Relaxed surfaces of Mg2V2O7 (C2/c)

Miller indices refer to the conventional cell with roughly a = 7.5 Å, b = 8.3 Å, c = 10.2 Å, beta = 111.6°. A slab's termination, or an adsorbate's site, needn't be the most stable one. Unless it was free, the lattice is the bulk crystal's, which may come from another functional.

A (011) slab (16 Mg, 56 O and 16 V atoms), relaxed in r2SCAN with the first 40 atoms held:
88
Lattice="7.5102 0 0 -3.7332 12.5415 0 0 0 27.6464" pbc="T T F"
O 3.455 1.625 11.481
Mg 1.402 5.741 11.677
O 1.589 7.744 11.652
O -0.933 9.01 11.821
V 4.924 8.375 11.935
Mg 0.486 12.305 11.936
V 6.79 1.985 12.071
O 2.526 4.159 12.093
O 1.442 10.501 12.205
O 6.068 0.461 12.331
O 4.984 6.802 12.443
V 0.72 8.977 12.465
V 2.587 2.587 12.601
Mg 3.291 11.198 12.6
O 0.933 1.952 12.715
O 5.922 3.217 12.884
Mg -1.402 5.221 12.859
O 4.055 9.337 13.055
O 0.446 5.701 13.501
O -0.638 12.092 13.557
O 3.309 2.52 14.146
O 0.66 8.671 14.09
O 3.477 11.426 14.591
Mg 5.157 3 14.787
O 5.344 5.004 14.763
O 2.822 6.269 14.932
V 1.169 5.635 15.045
Mg 4.241 9.565 15.046
O 6.282 1.419 15.203
V -0.698 11.786 15.181
O 5.198 7.76 15.315
O -1.421 10.262 15.442
O 1.229 4.062 15.553
V 4.475 6.237 15.576
Mg -0.464 8.458 15.711
V 2.608 12.388 15.711
O 0.955 11.753 15.825
O 2.167 0.477 15.994
Mg 2.353 2.48 15.969
O 0.3 6.596 16.166
O 3.213 5.255 7.404
O 0.734 11.332 7.367
O -0.169 4.31 8.452
V 1.254 11.045 8.834
O 3.018 11.316 8.837
V 3.153 4.803 8.921
O -1.811 10.501 8.895
O 1.378 0.713 9.026
Mg 0.637 2.614 8.989
O -0.929 6.954 8.962
O 2.539 3.139 9.051
O 0.978 9.342 9.297
Mg -0.977 8.826 9.393
Mg 3.196 1.339 9.542
V -1.02 5.347 9.453
V -2.88 11.645 9.471
O 4.815 4.805 9.558
O 2.249 6.015 9.805
Mg 2.366 7.984 9.829
O 0.486 12.204 9.901
O -0.65 2.272 10.446
O 4.259 8.458 10.375
O -0.411 5.249 11.065
O -2.934 11.532 11.136
O 2.956 9.231 16.511
O 4.166 2.972 16.582
O 4.405 5.949 17.201
O 3.273 12.304 17.271
O -0.464 8.558 17.745
Mg 1.389 0.237 17.818
O 1.506 2.206 17.841
O 6.451 3.417 18.089
Mg 0.559 6.883 18.105
V 4.775 2.874 18.194
V 2.902 9.117 18.176
O -0.956 11.421 18.349
Mg 0.999 11.937 18.254
O 1.216 5.082 18.596
O 2.378 7.508 18.62
O 4.685 1.267 18.685
V 0.602 3.418 18.726
Mg 3.118 5.607 18.657
O 4.514 9.447 18.809
V -1.232 9.718 18.813
O 1.833 10.262 18.751
O 3.924 3.911 19.194
O 0.543 2.966 20.242
O -0.712 9.431 20.279

A (11-1) slab (8 Mg, 28 O and 8 V atoms), relaxed in r2SCAN with the first 16 atoms held:
44
Lattice="5.5933 0 0 2.5357 9.8178 0 0 0 24.2301" pbc="T T F"
V 2.087 2.377 10.449
V 3.22 7.321 10.566
Mg 4.826 4.342 10.895
O 0.993 3.446 11.08
Mg 4.196 0.009 11.459
O 3.955 6.064 11.468
O 2.518 1.199 11.615
O 2.814 8.635 11.576
O 5.611 8.619 12.615
O 5.315 1.183 12.654
O 4.174 3.754 12.762
Mg 3.933 9.809 12.771
O 7.136 6.372 13.15
Mg 3.303 5.476 13.335
V 4.909 2.497 13.664
V 6.042 7.44 13.781
O 6.053 7.049 7.271
O 3.189 9.53 7.257
O 4.672 2.09 7.43
O 2.299 4.957 7.653
Mg 4.69 8.384 7.677
Mg 3.861 3.774 8.073
V 5.518 0.886 8.256
V 6.657 5.877 8.33
O 5.345 4.889 8.858
O 1.36 1.638 9.049
O 4.53 0.213 9.443
O 4.332 7.857 9.468
O 1.774 6.701 9.749
O 3.478 3.242 9.938
O 4.651 6.575 14.292
O 6.355 3.116 14.481
O 3.797 1.961 14.762
O 3.599 9.604 14.787
O 6.769 8.18 15.181
O 2.784 4.929 15.373
V 1.472 3.941 15.9
V 2.611 8.932 15.975
Mg 4.268 6.044 16.157
Mg 3.439 1.434 16.554
O 5.83 4.861 16.577
O 3.457 7.728 16.8
O 4.94 0.288 16.973
O 2.076 2.769 16.959

A (11-2) slab (12 Mg, 42 O and 12 V atoms), relaxed in r2SCAN:
66
Lattice="5.5933 0 0 1.9844 12.5909 0 0 0 29.2784" pbc="T T F"
O 5.753 7.591 7.268
O 1.952 6.29 8.74
V 6.299 7.409 8.744
O 4.281 10.029 9.104
O 1.466 9.05 9.389
Mg 3.543 5.56 9.507
O 4.216 3.745 9.557
O 4.961 6.933 9.799
Mg 5.927 10.66 9.986
V 2.955 9.762 10.064
O 0.316 1.704 10.337
O 2.213 11.279 10.436
V 5.09 3.095 10.824
Mg 1.237 0.248 11.158
O 0.729 4.35 11.291
O 4.929 11.724 11.348
O 3.14 5.787 11.475
O 3.463 8.957 11.479
Mg 4.548 7.195 11.753
O 4.105 2.81 12.163
V 1.663 5.432 12.266
O 6.378 6.847 12.485
O 6.572 10.04 12.764
O 1.086 0.695 13.047
V 5.414 11.219 12.956
Mg 2.695 9.153 13.397
O 3.789 7.492 13.658
O 2.001 4.652 13.76
O 6.081 12.564 13.829
O 4.119 10.581 13.854
Mg 3.64 3.417 13.982
V 5.628 0.779 14.321
O 4.785 5.016 14.51
O 5.299 2.38 14.768
V 4.456 6.617 14.957
Mg 0.851 3.979 15.296
O 5.988 7.423 15.449
O 2.356 9.406 15.425
O 2.49 2.745 15.519
O 2.686 12.495 15.62
Mg 3.78 10.834 15.881
O 3.404 6.701 16.231
V 6.655 8.768 16.323
O 5.496 9.946 16.515
O 3.707 0.549 16.793
V 2.827 1.964 17.012
O 5.979 4.586 17.115
Mg 5.536 0.201 17.526
O 1.351 1.609 17.803
O 3.012 11.029 17.799
O 1.547 8.263 17.93
O 3.762 3.046 17.987
Mg 3.254 7.148 18.12
V 4.994 4.301 18.454
O 4.262 8.708 18.842
O 4.174 5.692 18.941
V 3.52 10.225 19.214
Mg 6.141 9.327 19.292
O 5.123 0.463 19.48
O 5.868 3.651 19.722
Mg 0.948 1.836 19.772
O 5.01 10.937 19.889
O 2.194 9.958 20.174
O 2.539 1.106 20.538
V 5.77 12.578 20.534
O 6.315 12.396 22.011

A (100) slab (12 Mg, 42 O and 12 V atoms), relaxed in r2SCAN with the first 34 atoms held:
66
Lattice="8.2907 0 0 0 10.1237 0 0 0 26.9697" pbc="T T F"
O 0.742 1.961 11.545
O 1.958 4.447 11.532
O 7.549 7.023 11.545
O 6.332 9.509 11.532
V 6.308 3.679 11.679
V 1.982 8.741 11.679
V 2.163 2.768 11.8
V 6.128 7.83 11.8
O 6.104 1.999 11.947
O 4.888 4.486 11.934
O 2.187 7.061 11.947
O 3.403 9.548 11.934
Mg 7.675 0.699 12.254
Mg 0.615 5.761 12.254
O 7.511 4.315 12.709
O 0.779 9.377 12.709
O 2.668 2.531 13.485
O 5.623 7.593 13.485
O 7.511 0.747 14.261
O 0.779 5.809 14.261
Mg 7.675 4.363 14.716
Mg 0.615 9.425 14.716
O 4.888 0.576 15.035
O 6.104 3.062 15.022
O 3.403 5.638 15.035
O 2.187 8.124 15.022
V 2.163 2.294 15.169
V 6.128 7.356 15.169
V 6.308 1.383 15.291
V 1.982 6.445 15.291
O 1.958 0.615 15.438
O 0.742 3.101 15.425
O 6.332 5.677 15.438
O 7.549 8.163 15.425
O 5.091 3.392 7.73
O 3.2 8.454 7.73
O 2.594 1.134 8.046
O 5.697 6.196 8.046
V 5.368 4.691 8.733
V 2.923 9.753 8.733
Mg 3.458 2.748 8.754
Mg 4.833 7.81 8.754
O 3.791 4.755 9.426
O 4.5 9.817 9.426
O 6.579 4.116 9.982
O 1.712 9.177 9.982
O 3.353 2.151 10.699
O 4.938 7.213 10.699
Mg 4.746 0.661 11.2
Mg 3.545 5.723 11.2
Mg 4.746 4.401 15.77
Mg 3.545 9.463 15.77
O 3.353 2.911 16.27
O 4.938 7.973 16.27
O 6.579 0.946 16.987
O 1.712 6.008 16.987
O 3.791 0.307 17.544
O 4.5 5.369 17.544
V 5.368 0.371 18.237
Mg 3.458 2.314 18.216
V 2.923 5.433 18.237
Mg 4.833 7.376 18.216
O 2.594 3.928 18.923
O 5.697 8.99 18.923
O 5.091 1.67 19.24
O 3.2 6.732 19.24
